Relaxed surfaces of Ba2Y2Sc6In4O3 (I4/mmm)

Miller indices refer to the conventional cell with roughly a = 4.6 Å, c = 36.4 Å. A slab's termination, or an adsorbate's site, needn't be the most stable one. Unless it was free, the lattice is the bulk crystal's, which may come from another functional.

A (001) slab (2 Ba, 4 In, 3 O, 6 Sc and 2 Y atoms), relaxed in r2SCAN:
17
Lattice="4.6302 0 0 0 4.6302 0 0 0 30.9933" pbc="T T F"
Ba 0 0 7.902
In 2.315 2.315 9.064
Sc 2.315 0 10.962
Sc 0 2.315 10.962
O 0 0 11.119
Sc 0 0 13.223
In 2.315 2.315 13.177
O 0 0 15.497
Y 2.315 0 15.497
Y 0 2.315 15.497
Sc 0 0 17.77
In 2.315 2.315 17.816
O 0 0 19.875
Sc 2.315 0 20.032
Sc 0 2.315 20.032
In 2.315 2.315 21.929
Ba 0 0 23.092

A (001) slab with Ba2 beyond the crystal's formula (6 Ba, 8 In, 6 O, 12 Sc and 4 Y atoms), relaxed in r2SCAN:
36
Lattice="4.6302 0 0 0 9.2604 0 0 0 36.8062" pbc="T T F"
Ba 0 0 8.199
Ba 2.315 2.44 10.836
Ba 2.315 6.82 10.836
In 0 0 11.848
In 0 4.63 12.075
Sc 2.315 0 13.812
Sc 0 2.283 13.878
Sc 2.315 4.63 13.94
Sc 0 6.977 13.878
O 2.315 2.282 14.025
O 2.315 6.978 14.025
In 0 0 16.092
Sc 2.315 2.254 16.132
In 0 4.63 16.073
Sc 2.315 7.006 16.132
Y 2.315 4.63 18.346
Y 0 2.315 18.403
O 2.315 2.315 18.403
Y 0 6.945 18.403
O 2.315 6.945 18.403
Y 2.315 0 18.461
In 0 0 20.733
Sc 2.315 2.376 20.674
In 0 4.63 20.714
Sc 2.315 6.885 20.674
O 2.315 2.348 22.781
O 2.315 6.912 22.781
Sc 2.315 0 22.866
Sc 0 2.347 22.929
Sc 0 6.913 22.929
Sc 2.315 4.63 22.994
In 0 0 24.731
In 0 4.63 24.958
Ba 2.315 2.19 25.971
Ba 2.315 7.07 25.971
Ba 0 4.63 28.607

A (001) slab with Ba2 beyond the crystal's formula (4 Ba, 4 In, 3 O, 6 Sc and 2 Y atoms), relaxed in r2SCAN:
19
Lattice="4.6302 0 0 0 4.6302 0 0 0 36.8062" pbc="T T F"
Ba 0 0 7.954
Ba 2.315 2.315 10.86
In 0 0 11.942
Sc 2.315 0 13.873
Sc 0 2.315 13.873
O 2.315 2.315 14.025
In 0 0 16.083
Sc 2.315 2.315 16.132
Y 2.315 0 18.403
Y 0 2.315 18.403
O 2.315 2.315 18.403
In 0 0 20.723
Sc 2.315 2.315 20.675
O 2.315 2.315 22.781
Sc 2.315 0 22.933
Sc 0 2.315 22.933
In 0 0 24.864
Ba 2.315 2.315 25.946
Ba 0 0 28.852
